Relaxed structures from a DFT study of Ta at the (11-22)[1-100] symmetric tilt grain boundary in hcp Ru

They can include metastable forms and reference structures, such as a clean host or a free molecule. Learned potentials proposed many of the starting structures, and made any amorphous part.

A periodic cell (Ru175Ta), relaxed in r2SCAN with the first 24 atoms held:
176
Lattice="9.3673 5.0477 0 0 10.0955 0 0 0 25.3809" pbc="T T T"
Ru 0.763 2.331 0
Ru 1.579 4.855 0
Ru 6.263 4.855 0
Ru 0.763 7.378 0
Ru 5.446 7.378 0
Ru 1.579 9.902 0
Ru 6.263 9.902 0
Ru 5.446 12.426 0
Ru 3.11 3.063 1.249
Ru 3.916 5.587 1.249
Ru 8.599 5.587 1.249
Ru 3.11 8.111 1.249
Ru 7.793 8.111 1.249
Ru 3.916 10.635 1.249
Ru 8.599 10.635 1.249
Ru 7.793 13.159 1.249
Ru 3.11 3.063 24.132
Ru 3.916 5.587 24.132
Ru 8.599 5.587 24.132
Ru 3.11 8.111 24.132
Ru 7.793 8.111 24.132
Ru 3.916 10.635 24.132
Ru 8.599 10.635 24.132
Ru 7.793 13.159 24.132
Ru 1.579 1.25 2.321
Ru 0.761 3.771 2.323
Ru 5.445 3.772 2.323
Ru 1.579 6.295 2.317
Ru 6.262 6.297 2.321
Ru 0.762 8.819 2.324
Ru 5.445 8.819 2.323
Ru 6.262 11.344 2.321
Ru 3.117 4.496 3.504
Ru 7.799 4.496 3.503
Ru 3.904 7.02 3.503
Ru 8.589 7.019 3.502
Ru 3.118 9.545 3.504
Ru 7.801 9.544 3.504
Ru 3.905 12.067 3.503
Ru 8.589 12.068 3.502
Ru 1.56 2.69 4.618
Ru 0.781 5.218 4.617
Ru 5.463 5.216 4.62
Ru 1.561 7.742 4.621
Ru 6.243 7.74 4.62
Ru 0.779 10.264 4.618
Ru 5.463 10.265 4.621
Ru 6.242 12.786 4.62
Ru 3.901 3.429 5.783
Ru 3.119 5.953 5.785
Ru 7.804 5.954 5.783
Ru 3.904 8.474 5.777
Ru 8.587 8.481 5.779
Ru 3.119 11.002 5.781
Ru 7.8 11.005 5.779
Ru 8.586 13.524 5.775
Ru 0.776 1.621 6.897
Ru 1.563 4.144 6.894
Ru 6.242 4.137 6.899
Ru 0.776 6.66 6.902
Ru 5.462 6.667 6.899
Ru 1.556 9.179 6.9
Ru 6.243 9.188 6.899
Ru 5.46 11.711 6.905
Ru 3.117 2.354 8.073
Ru 3.903 4.88 8.054
Ru 8.583 4.878 8.063
Ru 3.123 7.404 8.065
Ru 7.799 7.404 8.057
Ru 3.9 9.927 8.069
Ru 8.575 9.931 8.062
Ru 7.806 12.448 8.063
Ru 0.768 3.077 9.174
Ru 5.452 3.073 9.183
Ru 1.567 5.585 9.185
Ru 6.241 5.597 9.176
Ru 0.776 8.113 9.172
Ru 5.462 8.124 9.181
Ru 1.574 10.628 9.152
Ru 6.251 10.644 9.187
Ru 8.551 6.309 10.343
Ru 3.123 3.818 10.358
Ru 3.922 6.335 10.369
Ru 3.102 8.847 10.372
Ru 7.795 8.842 10.372
Ru 3.928 11.36 10.353
Ru 8.599 11.379 10.35
Ru 7.778 13.887 10.363
Ru 5.456 4.51 11.447
Ru 0.738 4.554 11.428
Ru 1.59 7.034 11.44
Ru 6.256 7.032 11.447
Ru 0.756 9.521 11.421
Ru 5.451 9.551 11.447
Ru 6.253 12.076 11.444
Ta 1.54 1.968 11.488
Ru 3.955 2.721 12.723
Ru 3.102 5.231 12.689
Ru 7.798 5.24 12.687
Ru 3.93 7.744 12.7
Ru 8.596 7.767 12.701
Ru 3.138 10.263 12.717
Ru 7.789 10.289 12.688
Ru 8.598 12.803 12.706
Ru 0.778 4.501 13.934
Ru 5.472 4.513 13.944
Ru 1.58 7.031 13.943
Ru 6.266 7.029 13.949
Ru 5.463 9.549 13.946
Ru 0.787 9.561 13.922
Ru 6.28 12.079 13.95
Ru 1.603 1.997 14.004
Ru 3.13 3.81 15.03
Ru 3.931 6.326 15.022
Ru 8.616 6.318 15.016
Ru 3.114 8.843 15.027
Ru 7.798 8.849 15.032
Ru 3.934 11.371 15.019
Ru 8.618 11.368 15.017
Ru 7.802 13.893 15.024
Ru 0.774 3.084 16.221
Ru 5.471 3.076 16.202
Ru 1.573 5.598 16.202
Ru 6.257 5.598 16.205
Ru 0.782 8.121 16.195
Ru 5.468 8.12 16.203
Ru 1.571 10.639 16.215
Ru 6.256 10.643 16.206
Ru 3.13 2.355 17.32
Ru 3.912 4.877 17.322
Ru 8.597 4.879 17.32
Ru 3.13 7.401 17.319
Ru 7.813 7.403 17.319
Ru 3.914 9.925 17.324
Ru 8.596 9.925 17.321
Ru 7.814 12.451 17.317
Ru 0.785 1.619 18.483
Ru 1.57 4.143 18.486
Ru 6.251 4.141 18.482
Ru 0.786 6.665 18.479
Ru 5.467 6.665 18.481
Ru 1.566 9.19 18.479
Ru 6.251 9.189 18.482
Ru 5.469 11.713 18.48
Ru 3.911 3.43 19.602
Ru 3.127 5.956 19.603
Ru 7.81 5.953 19.602
Ru 3.91 8.477 19.601
Ru 8.593 8.477 19.602
Ru 3.127 11.002 19.601
Ru 7.811 11.001 19.601
Ru 8.594 13.524 19.601
Ru 1.565 2.692 20.764
Ru 0.784 5.216 20.762
Ru 5.468 5.217 20.762
Ru 1.565 7.739 20.765
Ru 6.249 7.739 20.763
Ru 0.785 10.263 20.761
Ru 5.468 10.264 20.762
Ru 6.25 12.787 20.763
Ru 3.122 4.496 21.878
Ru 7.805 4.497 21.877
Ru 3.91 7.02 21.88
Ru 8.594 7.019 21.878
Ru 3.122 9.544 21.878
Ru 7.805 9.545 21.878
Ru 3.91 12.067 21.878
Ru 8.594 12.069 21.878
Ru 1.581 1.25 23.059
Ru 0.763 3.773 23.058
Ru 5.447 3.773 23.058
Ru 1.581 6.298 23.059
Ru 6.265 6.298 23.059
Ru 0.763 8.82 23.059
Ru 5.447 8.82 23.058
Ru 6.265 11.346 23.059

A periodic cell (Ru175Ta), relaxed in r2SCAN with the first 24 atoms held:
176
Lattice="9.3673 5.0477 0 0 10.0955 0 0 0 25.3809" pbc="T T T"
Ru 0.763 2.331 0
Ru 1.579 4.855 0
Ru 6.263 4.855 0
Ru 0.763 7.378 0
Ru 5.446 7.378 0
Ru 1.579 9.902 0
Ru 6.263 9.902 0
Ru 5.446 12.426 0
Ru 3.11 3.063 1.249
Ru 3.916 5.587 1.249
Ru 8.599 5.587 1.249
Ru 3.11 8.111 1.249
Ru 7.793 8.111 1.249
Ru 3.916 10.635 1.249
Ru 8.599 10.635 1.249
Ru 7.793 13.159 1.249
Ru 3.11 3.063 24.132
Ru 3.916 5.587 24.132
Ru 8.599 5.587 24.132
Ru 3.11 8.111 24.132
Ru 7.793 8.111 24.132
Ru 3.916 10.635 24.132
Ru 8.599 10.635 24.132
Ru 7.793 13.159 24.132
Ru 1.579 1.248 2.322
Ru 0.762 3.771 2.323
Ru 5.446 3.771 2.325
Ru 1.579 6.297 2.32
Ru 6.263 6.296 2.321
Ru 0.762 8.819 2.324
Ru 5.446 8.819 2.324
Ru 6.263 11.344 2.32
Ru 3.118 4.495 3.504
Ru 7.803 4.496 3.504
Ru 3.907 7.017 3.501
Ru 8.59 7.019 3.502
Ru 3.119 9.544 3.504
Ru 7.802 9.544 3.504
Ru 3.907 12.067 3.503
Ru 8.591 12.066 3.502
Ru 1.562 2.692 4.62
Ru 0.783 5.217 4.622
Ru 5.466 5.217 4.622
Ru 1.562 7.741 4.621
Ru 6.244 7.74 4.621
Ru 0.781 10.265 4.621
Ru 5.466 10.265 4.622
Ru 6.246 12.787 4.621
Ru 3.906 3.428 5.779
Ru 3.123 5.955 5.779
Ru 7.806 5.954 5.78
Ru 3.908 8.478 5.78
Ru 8.59 8.477 5.779
Ru 3.122 11.001 5.779
Ru 7.806 11.001 5.78
Ru 8.588 13.524 5.779
Ru 0.782 1.618 6.906
Ru 1.565 4.143 6.904
Ru 6.245 4.139 6.906
Ru 0.779 6.667 6.902
Ru 5.465 6.663 6.908
Ru 1.562 9.188 6.898
Ru 6.248 9.185 6.9
Ru 5.464 11.713 6.903
Ru 3.125 2.355 8.057
Ru 3.908 4.877 8.057
Ru 8.587 4.876 8.058
Ru 3.123 7.396 8.062
Ru 7.81 7.404 8.059
Ru 3.902 9.916 8.059
Ru 8.59 9.923 8.06
Ru 7.809 12.449 8.062
Ru 0.78 3.077 9.186
Ru 5.464 3.074 9.194
Ru 1.561 5.605 9.184
Ru 6.253 5.605 9.175
Ru 0.785 8.123 9.178
Ru 5.461 8.124 9.184
Ru 1.568 10.644 9.181
Ru 6.25 10.646 9.178
Ru 3.925 11.349 10.333
Ru 3.104 3.796 10.364
Ru 3.924 6.307 10.369
Ru 8.602 6.323 10.356
Ru 3.109 8.835 10.364
Ru 7.794 8.85 10.362
Ru 8.621 11.366 10.36
Ru 7.792 13.894 10.357
Ru 1.537 1.97 11.437
Ru 0.783 4.507 11.445
Ru 5.485 4.526 11.426
Ru 1.571 7.038 11.437
Ru 6.265 7.05 11.44
Ru 0.757 9.552 11.437
Ru 5.453 9.558 11.443
Ru 6.28 12.073 11.428
Ta 3.944 2.667 12.691
Ru 7.797 5.243 12.691
Ru 3.11 5.284 12.691
Ru 3.935 7.767 12.693
Ru 8.606 7.767 12.693
Ru 3.077 10.24 12.692
Ru 7.797 10.287 12.692
Ru 8.606 12.805 12.692
Ru 1.539 1.973 13.944
Ru 0.783 4.508 13.937
Ru 1.573 7.039 13.944
Ru 6.267 7.053 13.942
Ru 0.757 9.552 13.944
Ru 5.453 9.559 13.938
Ru 5.484 4.526 13.955
Ru 6.283 12.075 13.954
Ru 3.105 3.795 15.019
Ru 3.924 6.306 15.012
Ru 8.602 6.323 15.027
Ru 3.109 8.835 15.02
Ru 7.794 8.849 15.023
Ru 3.926 11.348 15.049
Ru 8.621 11.366 15.023
Ru 7.792 13.894 15.027
Ru 0.779 3.078 16.197
Ru 5.463 3.074 16.189
Ru 1.562 5.606 16.197
Ru 6.252 5.606 16.206
Ru 0.784 8.123 16.204
Ru 5.46 8.124 16.198
Ru 1.568 10.645 16.201
Ru 6.25 10.647 16.203
Ru 3.125 2.356 17.323
Ru 3.909 4.879 17.325
Ru 8.588 4.878 17.323
Ru 3.122 7.397 17.319
Ru 7.809 7.405 17.322
Ru 3.903 9.918 17.322
Ru 8.591 9.925 17.322
Ru 7.809 12.45 17.319
Ru 0.782 1.619 18.477
Ru 1.566 4.145 18.478
Ru 6.245 4.141 18.476
Ru 0.78 6.668 18.48
Ru 5.465 6.664 18.475
Ru 1.562 9.189 18.483
Ru 6.249 9.187 18.481
Ru 5.464 11.714 18.48
Ru 3.906 3.428 19.601
Ru 3.124 5.955 19.602
Ru 7.806 5.953 19.601
Ru 3.908 8.479 19.6
Ru 8.591 8.477 19.601
Ru 3.123 11 19.603
Ru 7.806 11 19.601
Ru 8.589 13.524 19.601
Ru 1.562 2.692 20.762
Ru 0.783 5.216 20.76
Ru 5.465 5.215 20.761
Ru 1.562 7.741 20.761
Ru 6.246 7.74 20.762
Ru 0.78 10.264 20.762
Ru 5.466 10.264 20.76
Ru 6.247 12.787 20.761
Ru 3.119 4.496 21.877
Ru 7.803 4.497 21.878
Ru 3.909 7.018 21.88
Ru 8.592 7.02 21.878
Ru 3.12 9.544 21.877
Ru 7.803 9.545 21.877
Ru 3.908 12.068 21.878
Ru 8.592 12.067 21.878
Ru 1.58 1.25 23.059
Ru 0.762 3.772 23.058
Ru 5.446 3.772 23.057
Ru 1.581 6.298 23.06
Ru 6.263 6.298 23.059
Ru 0.763 8.82 23.058
Ru 5.446 8.82 23.058
Ru 6.263 11.346 23.059

A periodic cell (Ru175Ta), relaxed in r2SCAN with the first 24 atoms held:
176
Lattice="9.3673 5.0477 0 0 10.0955 0 0 0 25.3809" pbc="T T T"
Ru 0.763 2.331 0
Ru 1.579 4.855 0
Ru 6.263 4.855 0
Ru 0.763 7.378 0
Ru 5.446 7.378 0
Ru 1.579 9.902 0
Ru 6.263 9.902 0
Ru 5.446 12.426 0
Ru 3.11 3.063 1.249
Ru 3.916 5.587 1.249
Ru 8.599 5.587 1.249
Ru 3.11 8.111 1.249
Ru 7.793 8.111 1.249
Ru 3.916 10.635 1.249
Ru 8.599 10.635 1.249
Ru 7.793 13.159 1.249
Ru 3.11 3.063 24.132
Ru 3.916 5.587 24.132
Ru 8.599 5.587 24.132
Ru 3.11 8.111 24.132
Ru 7.793 8.111 24.132
Ru 3.916 10.635 24.132
Ru 8.599 10.635 24.132
Ru 7.793 13.159 24.132
Ru 1.579 1.25 2.322
Ru 0.762 3.772 2.324
Ru 5.447 3.772 2.323
Ru 1.58 6.299 2.321
Ru 6.263 6.298 2.322
Ru 0.761 8.82 2.323
Ru 5.446 8.82 2.325
Ru 6.264 11.344 2.321
Ru 3.119 4.497 3.501
Ru 7.803 4.495 3.503
Ru 3.908 7.02 3.504
Ru 8.592 7.018 3.502
Ru 3.118 9.542 3.501
Ru 7.802 9.543 3.503
Ru 3.907 12.065 3.501
Ru 8.59 12.065 3.502
Ru 1.563 2.694 4.621
Ru 0.779 5.219 4.618
Ru 5.466 5.215 4.625
Ru 1.561 7.738 4.619
Ru 6.247 7.736 4.618
Ru 0.784 10.264 4.623
Ru 5.465 10.264 4.622
Ru 6.246 12.786 4.623
Ru 3.914 3.433 5.769
Ru 3.12 5.947 5.781
Ru 7.807 5.956 5.776
Ru 3.904 8.467 5.778
Ru 8.59 8.476 5.777
Ru 3.124 11.003 5.777
Ru 7.807 11 5.782
Ru 8.591 13.522 5.778
Ru 0.779 1.619 6.904
Ru 6.252 4.145 6.891
Ru 1.552 4.152 6.902
Ru 0.787 6.664 6.906
Ru 5.466 6.663 6.905
Ru 1.565 9.187 6.905
Ru 6.246 9.187 6.907
Ru 5.464 11.713 6.913
Ru 3.116 2.361 8.042
Ru 3.917 9.909 8.044
Ru 3.905 4.861 8.073
Ru 8.584 4.876 8.058
Ru 3.129 7.395 8.066
Ru 7.813 7.403 8.063
Ru 8.599 9.92 8.064
Ru 7.808 12.448 8.062
Ru 0.792 3.069 9.19
Ru 5.483 3.089 9.174
Ru 1.565 5.601 9.175
Ru 6.251 5.608 9.184
Ru 0.777 8.12 9.187
Ru 5.463 8.121 9.188
Ru 1.545 10.64 9.181
Ru 6.265 10.63 9.174
Ru 3.093 3.822 10.373
Ru 3.939 6.313 10.369
Ru 8.611 6.32 10.362
Ru 3.108 8.803 10.368
Ru 7.795 8.839 10.367
Ta 3.918 11.367 10.384
Ru 8.606 11.368 10.367
Ru 7.797 13.893 10.364
Ru 0.763 4.51 11.443
Ru 5.455 4.498 11.446
Ru 6.261 7.013 11.444
Ru 0.78 9.553 11.444
Ru 1.534 1.976 11.456
Ru 1.571 7.024 11.454
Ru 5.491 9.524 11.461
Ru 6.303 12.1 11.465
Ru 3.928 2.729 12.739
Ru 3.111 5.244 12.697
Ru 7.796 5.236 12.701
Ru 3.929 7.768 12.687
Ru 8.602 7.762 12.706
Ru 3.099 10.268 12.722
Ru 7.794 10.29 12.705
Ru 8.616 12.809 12.696
Ru 1.586 1.985 13.949
Ru 0.771 4.509 13.943
Ru 5.461 4.514 13.948
Ru 1.573 7.03 13.945
Ru 6.264 7.033 13.942
Ru 0.76 9.556 13.951
Ru 5.444 9.558 13.954
Ru 6.251 12.081 13.954
Ru 3.106 3.803 15.028
Ru 3.927 6.321 15.029
Ru 8.604 6.322 15.025
Ru 3.107 8.837 15.027
Ru 7.792 8.844 15.022
Ru 3.919 11.371 15.03
Ru 8.609 11.368 15.027
Ru 7.79 13.892 15.023
Ru 0.776 3.075 16.201
Ru 5.463 3.078 16.206
Ru 1.567 5.597 16.202
Ru 6.253 5.601 16.204
Ru 0.776 8.122 16.204
Ru 5.463 8.122 16.202
Ru 1.567 10.645 16.207
Ru 6.252 10.645 16.206
Ru 3.122 2.355 17.322
Ru 3.904 4.88 17.322
Ru 8.589 4.879 17.322
Ru 3.123 7.404 17.318
Ru 7.807 7.404 17.32
Ru 3.905 9.926 17.326
Ru 8.588 9.928 17.321
Ru 7.807 12.451 17.321
Ru 0.78 1.618 18.48
Ru 1.563 4.142 18.481
Ru 6.248 4.142 18.481
Ru 0.781 6.666 18.481
Ru 5.464 6.666 18.481
Ru 1.563 9.189 18.481
Ru 6.247 9.19 18.482
Ru 5.463 11.714 18.481
Ru 3.906 3.43 19.603
Ru 3.123 5.953 19.602
Ru 7.806 5.954 19.602
Ru 3.905 8.477 19.601
Ru 8.59 8.477 19.602
Ru 3.123 11.002 19.602
Ru 7.806 11.002 19.602
Ru 8.59 13.525 19.602
Ru 1.563 2.692 20.762
Ru 0.781 5.216 20.762
Ru 5.465 5.216 20.762
Ru 1.562 7.739 20.763
Ru 6.246 7.74 20.763
Ru 0.781 10.264 20.762
Ru 5.465 10.264 20.762
Ru 6.246 12.787 20.763
Ru 3.119 4.497 21.878
Ru 7.803 4.497 21.878
Ru 3.908 7.02 21.879
Ru 8.592 7.02 21.879
Ru 3.12 9.544 21.878
Ru 7.803 9.545 21.878
Ru 3.908 12.067 21.879
Ru 8.592 12.068 21.879
Ru 1.58 1.25 23.06
Ru 0.762 3.772 23.058
Ru 5.446 3.772 23.058
Ru 1.58 6.298 23.059
Ru 6.263 6.298 23.059
Ru 0.763 8.821 23.058
Ru 5.446 8.82 23.058
Ru 6.264 11.345 23.059

A periodic cell (Ru175Ta), relaxed in r2SCAN with the first 24 atoms held:
176
Lattice="9.3673 5.0477 0 0 10.0955 0 0 0 25.3809" pbc="T T T"
Ru 0.763 2.331 0
Ru 1.579 4.855 0
Ru 6.263 4.855 0
Ru 0.763 7.378 0
Ru 5.446 7.378 0
Ru 1.579 9.902 0
Ru 6.263 9.902 0
Ru 5.446 12.426 0
Ru 3.11 3.063 1.249
Ru 3.916 5.587 1.249
Ru 8.599 5.587 1.249
Ru 3.11 8.111 1.249
Ru 7.793 8.111 1.249
Ru 3.916 10.635 1.249
Ru 8.599 10.635 1.249
Ru 7.793 13.159 1.249
Ru 3.11 3.063 24.132
Ru 3.916 5.587 24.132
Ru 8.599 5.587 24.132
Ru 3.11 8.111 24.132
Ru 7.793 8.111 24.132
Ru 3.916 10.635 24.132
Ru 8.599 10.635 24.132
Ru 7.793 13.159 24.132
Ru 1.58 1.248 2.317
Ru 0.761 3.77 2.321
Ru 5.445 3.771 2.324
Ru 1.579 6.297 2.317
Ru 6.262 6.296 2.319
Ru 0.761 8.821 2.326
Ru 5.446 8.818 2.323
Ru 6.262 11.344 2.32
Ru 3.117 4.5 3.505
Ru 7.8 4.495 3.502
Ru 3.909 7.022 3.501
Ru 8.591 7.019 3.503
Ru 3.119 9.543 3.502
Ru 7.802 9.544 3.506
Ru 3.904 12.068 3.505
Ru 8.588 12.067 3.507
Ru 1.558 2.695 4.615
Ru 0.774 5.223 4.608
Ru 5.465 5.217 4.618
Ru 1.563 7.735 4.62
Ru 6.244 7.739 4.621
Ru 0.784 10.256 4.619
Ru 5.466 10.264 4.618
Ru 6.244 12.791 4.616
Ru 3.907 3.434 5.78
Ru 3.134 5.967 5.783
Ru 7.806 5.956 5.785
Ru 3.9 8.479 5.782
Ru 8.589 8.479 5.789
Ru 3.121 11.005 5.785
Ru 7.8 11.009 5.773
Ru 8.588 13.526 5.781
Ru 0.771 1.602 6.885
Ru 6.243 4.143 6.904
Ru 1.572 4.155 6.877
Ru 0.78 6.653 6.914
Ru 5.455 6.663 6.908
Ru 1.56 9.184 6.905
Ru 6.245 9.19 6.899
Ru 5.469 11.713 6.9
Ru 3.157 2.35 8.063
Ru 3.893 4.874 8.072
Ru 8.588 4.881 8.072
Ru 3.13 7.411 8.059
Ru 7.782 7.39 8.05
Ru 3.911 9.922 8.07
Ru 8.566 9.944 8.056
Ru 7.805 12.468 8.069
Ta 0.771 3.07 9.188
Ru 5.458 3.075 9.191
Ru 1.578 5.632 9.19
Ru 6.247 5.594 9.19
Ru 0.763 8.124 9.187
Ru 5.465 8.122 9.191
Ru 1.583 10.612 9.181
Ru 6.247 10.649 9.186
Ru 3.128 3.79 10.381
Ru 3.925 6.319 10.369
Ru 8.583 6.298 10.38
Ru 3.111 8.837 10.381
Ru 7.767 8.86 10.394
Ru 3.913 11.373 10.368
Ru 8.61 11.363 10.371
Ru 7.79 13.877 10.373
Ru 1.576 7.04 11.45
Ru 0.765 9.566 11.443
Ru 5.442 9.553 11.447
Ru 6.257 12.073 11.449
Ru 1.577 1.974 11.479
Ru 0.755 4.525 11.473
Ru 5.459 4.506 11.456
Ru 6.258 7.028 11.456
Ru 3.933 2.708 12.701
Ru 3.111 5.237 12.701
Ru 7.789 5.232 12.706
Ru 3.921 7.76 12.7
Ru 8.61 7.759 12.696
Ru 3.113 10.276 12.703
Ru 7.787 10.288 12.698
Ru 8.607 12.808 12.7
Ru 1.576 7.026 13.948
Ru 6.26 7.03 13.949
Ru 0.775 9.551 13.948
Ru 5.452 9.552 13.949
Ru 1.579 1.98 13.966
Ru 0.773 4.504 13.962
Ru 5.455 4.505 13.951
Ru 6.262 12.075 13.95
Ru 3.111 3.796 15.023
Ru 3.923 6.32 15.025
Ru 8.61 6.318 15.023
Ru 3.105 8.841 15.025
Ru 7.791 8.843 15.022
Ru 3.925 11.367 15.027
Ru 8.609 11.37 15.029
Ru 7.793 13.888 15.022
Ru 0.781 3.072 16.2
Ru 5.464 3.072 16.205
Ru 1.57 5.597 16.209
Ru 6.251 5.595 16.205
Ru 0.779 8.119 16.204
Ru 5.463 8.12 16.203
Ru 1.567 10.64 16.209
Ru 6.252 10.642 16.204
Ru 3.125 2.352 17.321
Ru 3.906 4.877 17.321
Ru 8.59 4.876 17.321
Ru 3.126 7.402 17.322
Ru 7.809 7.4 17.32
Ru 3.907 9.925 17.322
Ru 8.589 9.923 17.321
Ru 7.808 12.449 17.321
Ru 0.78 1.616 18.483
Ru 1.564 4.139 18.482
Ru 6.248 4.139 18.482
Ru 0.78 6.662 18.482
Ru 5.465 6.663 18.481
Ru 1.564 9.186 18.483
Ru 6.248 9.186 18.481
Ru 5.465 11.711 18.481
Ru 3.907 3.428 19.602
Ru 3.124 5.952 19.602
Ru 7.807 5.952 19.602
Ru 3.907 8.475 19.603
Ru 8.591 8.475 19.602
Ru 3.124 11 19.602
Ru 7.807 10.999 19.602
Ru 8.591 13.523 19.602
Ru 1.563 2.69 20.763
Ru 0.782 5.215 20.762
Ru 5.465 5.214 20.762
Ru 1.563 7.738 20.763
Ru 6.247 7.737 20.763
Ru 0.782 10.262 20.762
Ru 5.466 10.262 20.762
Ru 6.247 12.786 20.763
Ru 3.12 4.496 21.878
Ru 7.803 4.496 21.877
Ru 3.909 7.019 21.879
Ru 8.592 7.018 21.879
Ru 3.119 9.543 21.878
Ru 7.803 9.543 21.878
Ru 3.909 12.066 21.879
Ru 8.592 12.067 21.879
Ru 1.58 1.249 23.059
Ru 0.763 3.772 23.058
Ru 5.446 3.772 23.058
Ru 1.579 6.297 23.06
Ru 6.264 6.297 23.059
Ru 0.763 8.82 23.058
Ru 5.446 8.819 23.058
Ru 6.264 11.345 23.059

A slab (Ru175Ta), relaxed in r2SCAN with the first 24 atoms held:
176
Lattice="9.3673 5.0477 0 0 10.0955 0 0 0 36.82" pbc="T T F"
Ru 3.11 3.058 16.586
Ru 3.917 5.582 16.586
Ru 8.601 5.582 16.586
Ru 3.11 8.106 16.586
Ru 7.793 8.106 16.586
Ru 3.917 10.629 16.586
Ru 8.601 10.63 16.586
Ru 7.793 13.153 16.586
Ru 0.765 2.327 17.836
Ru 1.579 4.851 17.836
Ru 6.262 4.851 17.836
Ru 0.765 7.375 17.836
Ru 5.448 7.375 17.836
Ru 1.579 9.899 17.836
Ru 6.262 9.899 17.836
Ru 5.448 12.423 17.836
Ru 3.112 3.066 19.086
Ru 3.915 5.59 19.086
Ru 8.599 5.59 19.086
Ru 3.112 8.114 19.086
Ru 7.795 8.114 19.086
Ru 3.915 10.637 19.086
Ru 8.599 10.637 19.086
Ru 7.795 13.161 19.086
Ru 1.524 1.97 6.449
Ru 0.749 4.46 6.449
Ru 5.547 4.524 6.428
Ru 1.532 7.017 6.499
Ru 6.231 7.068 6.489
Ru 0.788 9.534 6.487
Ru 5.493 9.562 6.498
Ru 6.221 12.092 6.491
Ta 3.206 3.827 7.352
Ru 8.559 6.319 7.481
Ru 3.909 6.382 7.474
Ru 3.134 8.852 7.463
Ru 7.822 8.852 7.485
Ru 3.868 11.363 7.461
Ru 8.574 11.386 7.476
Ru 7.829 13.886 7.485
Ru 0.771 3.046 8.645
Ru 5.465 3.058 8.639
Ru 1.561 5.584 8.625
Ru 6.252 5.577 8.629
Ru 0.767 8.122 8.642
Ru 1.584 10.63 8.63
Ru 6.265 10.635 8.648
Ru 5.458 8.118 8.653
Ru 3.116 2.344 9.772
Ru 3.895 4.875 9.762
Ru 8.574 4.881 9.767
Ru 3.127 7.389 9.759
Ru 7.815 7.402 9.759
Ru 3.895 9.921 9.766
Ru 8.583 9.925 9.76
Ru 7.819 12.448 9.767
Ru 0.781 1.607 10.925
Ru 1.568 4.129 10.924
Ru 6.248 4.137 10.929
Ru 0.779 6.652 10.934
Ru 5.47 6.67 10.933
Ru 1.564 9.174 10.928
Ru 6.246 9.177 10.932
Ru 5.462 11.704 10.927
Ru 3.904 3.429 12.053
Ru 7.805 5.947 12.055
Ru 3.117 5.954 12.057
Ru 3.907 8.469 12.051
Ru 8.59 8.472 12.053
Ru 3.122 10.987 12.051
Ru 7.807 10.997 12.052
Ru 8.589 13.521 12.055
Ru 1.563 2.683 13.21
Ru 0.783 5.207 13.206
Ru 5.465 5.21 13.207
Ru 1.561 7.73 13.205
Ru 6.247 7.733 13.214
Ru 0.781 10.255 13.212
Ru 5.467 10.256 13.214
Ru 6.243 12.78 13.207
Ru 3.12 4.488 14.331
Ru 7.802 4.49 14.331
Ru 3.908 7.014 14.335
Ru 8.593 7.013 14.333
Ru 3.119 9.541 14.329
Ru 7.804 9.536 14.332
Ru 3.91 12.06 14.334
Ru 8.594 12.06 14.334
Ru 1.581 1.246 15.512
Ru 0.765 3.767 15.511
Ru 5.448 3.769 15.511
Ru 1.58 6.293 15.512
Ru 6.263 6.292 15.512
Ru 0.766 8.817 15.509
Ru 5.448 8.817 15.51
Ru 6.265 11.341 15.514
Ru 1.581 1.254 20.162
Ru 0.763 3.777 20.163
Ru 5.447 3.777 20.163
Ru 1.581 6.302 20.162
Ru 6.264 6.301 20.162
Ru 0.763 8.825 20.163
Ru 5.446 8.825 20.163
Ru 6.264 11.349 20.162
Ru 3.121 4.497 21.344
Ru 7.805 4.498 21.344
Ru 3.908 7.021 21.343
Ru 8.592 7.021 21.343
Ru 3.121 9.545 21.344
Ru 7.805 9.545 21.344
Ru 3.908 12.069 21.343
Ru 8.592 12.069 21.343
Ru 1.563 2.693 22.461
Ru 0.782 5.217 22.461
Ru 5.466 5.217 22.462
Ru 1.563 7.74 22.46
Ru 6.247 7.74 22.461
Ru 0.782 10.265 22.461
Ru 5.466 10.265 22.461
Ru 6.247 12.788 22.461
Ru 3.906 3.427 23.618
Ru 3.122 5.951 23.619
Ru 7.806 5.951 23.619
Ru 3.906 8.475 23.618
Ru 8.59 8.475 23.619
Ru 3.122 10.999 23.62
Ru 7.806 10.999 23.62
Ru 8.59 13.523 23.618
Ru 0.784 1.631 24.754
Ru 1.56 4.155 24.753
Ru 6.243 4.155 24.753
Ru 0.784 6.679 24.754
Ru 5.467 6.679 24.754
Ru 1.56 9.203 24.753
Ru 6.243 9.203 24.753
Ru 5.467 11.727 24.754
Ru 3.12 2.345 25.89
Ru 3.908 4.868 25.889
Ru 8.592 4.868 25.89
Ru 3.12 7.392 25.89
Ru 7.804 7.393 25.89
Ru 3.908 9.916 25.89
Ru 8.592 9.916 25.89
Ru 7.804 12.44 25.89
Ru 0.791 3.091 27.05
Ru 5.474 3.091 27.05
Ru 1.554 5.615 27.052
Ru 6.238 5.615 27.052
Ru 0.791 8.139 27.05
Ru 5.474 8.139 27.05
Ru 1.554 10.663 27.052
Ru 6.238 10.663 27.052
Ru 3.105 3.794 28.171
Ru 3.923 6.319 28.172
Ru 8.607 6.319 28.172
Ru 3.105 8.842 28.171
Ru 7.789 8.842 28.171
Ru 3.923 11.367 28.172
Ru 8.607 11.367 28.172
Ru 7.789 13.89 28.171
Ru 1.546 2.014 29.343
Ru 0.8 4.538 29.342
Ru 5.484 4.538 29.342
Ru 1.546 7.061 29.343
Ru 6.229 7.061 29.343
Ru 0.8 9.586 29.342
Ru 5.484 9.586 29.342
Ru 6.229 12.109 29.343
Ru 3.881 2.729 30.319
Ru 3.148 5.249 30.32
Ru 7.832 5.249 30.32
Ru 3.881 7.777 30.319
Ru 8.564 7.777 30.319
Ru 3.148 10.297 30.32
Ru 7.832 10.297 30.32
Ru 8.564 12.825 30.319
